Relaxed surfaces of KBa2LaF8 (I4/mmm)

Miller indices refer to the conventional cell with roughly a = 6.1 Å, c = 11.9 Å. A slab's termination, or an adsorbate's site, needn't be the most stable one. Unless it was free, the lattice is the bulk crystal's, which may come from another functional.

A (112) slab (6 Ba, 24 F, 3 K and 3 La atoms), relaxed in r2SCAN:
36
Lattice="7.3632 0 0 0 8.6442 0 0 0 24.8977" pbc="T T F"
F 2.562 0 8.117
F 6.173 2.499 8.091
F 6.173 6.145 8.091
F 2.18 4.322 8.154
K 0 0 8.886
Ba 3.658 2.148 8.924
Ba 3.658 6.496 8.924
La 7.291 4.322 9.061
F 1.14 2.327 9.825
F 4.944 4.322 9.811
F 1.14 6.317 9.825
F 4.879 0 9.985
F 7.334 4.322 11.442
F 3.665 1.967 11.562
F 3.665 6.677 11.562
F 7.147 0 11.673
La 4.826 0 12.449
Ba 1.145 2.131 12.449
K 4.826 4.322 12.449
Ba 1.145 6.513 12.449
F 2.505 0 13.225
F 5.987 1.967 13.336
F 5.987 6.677 13.336
F 2.318 4.322 13.455
F 4.773 0 14.912
F 1.149 2.327 15.073
F 4.708 4.322 15.087
F 1.149 6.317 15.073
La 2.361 4.322 15.836
K 2.289 0 16.012
Ba 5.994 2.148 15.974
Ba 5.994 6.496 15.974
F 0.11 4.322 16.744
F 7.091 0 16.781
F 3.48 2.499 16.807
F 3.48 6.145 16.807

A (110) slab (12 Ba, 48 F, 6 K and 6 La atoms), relaxed in r2SCAN:
72
Lattice="8.6442 0 0 0 11.9224 0 0 0 28.7663" pbc="T T F"
F 0 1.649 7.867
F 4.322 4.312 7.867
F 4.322 1.317 8.142
Ba 2.161 2.981 8.068
Ba 6.483 2.981 8.068
F 0 4.644 8.142
K 4.322 5.966 10.03
F 1.85 7.278 10.006
F 6.794 7.278 10.006
F 2.472 10.606 10.006
F 6.172 10.606 10.006
K 0 11.917 10.03
La 4.322 0.06 10.206
F 2.325 1.517 10.156
F 6.319 1.517 10.156
F 1.997 4.444 10.156
F 6.647 4.444 10.156
La 0 5.901 10.206
F 4.322 1.445 12.147
F 0 4.516 12.147
F 0 7.39 12.123
Ba 2.161 8.942 12.058
Ba 6.483 8.942 12.058
F 4.322 10.494 12.123
F 4.322 7.376 12.323
F 0 10.508 12.323
F 0 1.442 12.422
Ba 2.161 2.981 12.357
Ba 6.483 2.981 12.357
F 4.322 4.52 12.422
F 2.352 7.396 14.292
F 6.292 7.396 14.292
F 1.97 10.487 14.292
F 6.674 10.487 14.292
La 0 0 14.383
K 4.322 0 14.383
K 0 5.961 14.383
La 4.322 5.961 14.383
F 1.97 1.435 14.474
F 6.674 1.435 14.474
F 2.352 4.526 14.474
F 6.292 4.526 14.474
F 4.322 7.403 16.344
F 0 10.481 16.344
F 0 1.414 16.443
F 4.322 4.547 16.443
Ba 2.161 8.942 16.41
Ba 6.483 8.942 16.41
F 4.322 1.428 16.643
F 0 4.533 16.643
F 0 7.407 16.62
F 4.322 10.477 16.62
Ba 2.161 2.981 16.709
Ba 6.483 2.981 16.709
La 0 6.021 18.56
F 1.997 7.478 18.611
F 6.647 7.478 18.611
F 2.325 10.405 18.611
F 6.319 10.405 18.611
La 4.322 11.863 18.56
K 0 0.005 18.736
K 4.322 5.956 18.736
F 2.472 1.317 18.76
F 6.172 1.317 18.76
F 1.85 4.644 18.76
F 6.794 4.644 18.76
F 0 7.278 20.624
F 4.322 10.605 20.624
Ba 2.161 8.942 20.698
Ba 6.483 8.942 20.698
F 4.322 7.61 20.899
F 0 10.273 20.899

A (111) slab (12 Ba, 48 F, 6 K and 6 La atoms), relaxed in r2SCAN with the first 28 atoms held:
72
Lattice="8.6442 0 0 -4.3221 12.6817 0 0 0 28.1548" pbc="T T F"
F 0 10.657 11.799
F 1.986 4.256 11.963
F 6.658 4.256 11.963
F 4.322 10.537 12.128
La 0 5.604 12.452
K 4.322 5.604 12.452
F 4.322 0.671 12.776
F -1.986 6.953 12.941
F 1.986 6.953 12.941
F 0 0.552 13.106
Ba 2.161 2.066 13.468
Ba 6.483 2.066 13.468
F 0 3.579 13.83
F -2.336 9.86 13.995
F 2.336 9.86 13.995
F 4.322 3.46 14.16
K 0 11.209 14.484
La 4.322 11.209 14.484
F 0 6.276 14.808
F -2.336 12.557 14.973
F 2.336 12.557 14.973
F 4.322 6.156 15.137
Ba -2.161 7.67 15.5
Ba 2.161 7.67 15.5
F 4.322 9.184 15.862
F 2.336 2.783 16.027
F 6.308 2.783 16.027
F 0 9.064 16.191
F 2.524 5.556 7.877
F 6.12 5.556 7.877
K 0 7.017 8.457
La 4.322 6.854 8.671
F 0 2.183 8.88
F -2.441 8.218 8.879
F 2.441 8.218 8.879
F 4.322 1.905 9.005
Ba 2.122 3.449 9.402
Ba 6.522 3.449 9.402
F -1.866 11.411 9.909
F 1.866 11.411 9.909
F 4.322 4.903 9.958
F 0 4.947 10.066
K 4.322 12.655 10.37
La 4.322 0.003 10.498
F 2.325 1.367 10.949
F 6.319 1.367 10.949
F 4.322 7.68 10.876
F 0 7.637 11.035
Ba -2.152 9.192 11.357
Ba 2.152 9.192 11.357
La 4.322 4.119 16.538
K 0 4.092 16.663
F 4.322 11.817 16.846
F 2.336 5.51 17.044
F 6.308 5.51 17.044
F 0 11.795 17.038
Ba 2.141 0.594 17.527
Ba 6.503 0.594 17.527
F 4.322 2.082 17.854
F -2.013 8.435 18.028
F 2.013 8.435 18.028
F 0 1.811 18.059
La 0 9.823 18.441
K 4.322 9.799 18.607
F 4.322 4.893 18.868
F -1.832 11.133 19.075
F 1.832 11.133 19.075
F 0 5.103 19.257
Ba 2.179 6.341 19.491
Ba 6.465 6.341 19.491
F 0 7.993 19.976
F 4.322 7.584 20.133

A (213) slab (10 Ba, 40 F, 5 K and 5 La atoms), relaxed in r2SCAN with the first 21 atoms held:
60
Lattice="7.3632 0 0 2.537 13.4301 0 0 0 27.469" pbc="T T F"
F 8.524 10.382 11.778
Ba 1.145 1.175 12.045
F 5.037 12.319 12.222
F 3.665 5.736 12.404
K 4.826 3.261 12.608
F 5.987 0.786 12.812
F 7.153 7.633 12.995
Ba 1.145 5.348 13.171
F 3.665 9.57 13.439
F 2.294 2.988 13.622
La 4.826 7.434 13.734
F 7.359 11.88 13.847
F 5.987 5.297 14.03
Ba 8.508 9.52 14.298
F 2.5 7.234 14.474
F 1.128 0.652 14.657
K 4.826 11.607 14.861
F 5.987 9.132 15.065
F 4.616 2.549 15.247
Ba 5.971 0.263 15.424
F 1.128 4.486 15.691
F 6.159 2.66 7.87
K 7.056 0.235 8.276
F 2.22 4.403 8.402
Ba 3.722 2.216 8.818
F 6.164 6.148 8.751
F 7.302 13.358 9.116
La 7.333 4.225 9.28
F 1.174 1.989 9.378
F 2.603 8.607 9.482
Ba 3.676 6.345 9.814
F 4.985 4.001 10.041
F 6.18 10.822 10.232
K 7.396 8.412 10.375
F 1.149 5.899 10.516
F 9.704 12.687 10.608
Ba 3.713 10.38 10.996
F 3.635 1.294 11.163
F 4.894 8.05 11.308
F 7.367 3.518 11.485
La 7.33 12.482 11.499
F 2.327 11.308 15.794
F 4.791 6.825 16.025
La 2.309 2.366 16.125
F 3.461 0.117 16.23
F 7.31 2.194 16.644
Ba 5.961 4.437 16.603
F 8.446 8.973 16.82
F 3.474 4.127 17.208
K 2.252 6.486 17.188
F 4.677 10.883 17.327
Ba 5.952 8.562 17.706
F 7.049 6.308 17.933
F 8.38 12.681 17.859
La 2.298 10.655 18.131
F 2.454 1.55 18.286
F 3.425 8.622 18.489
Ba 5.876 12.678 18.717
F 7.414 10.388 19.025
F 3.587 11.795 19.64
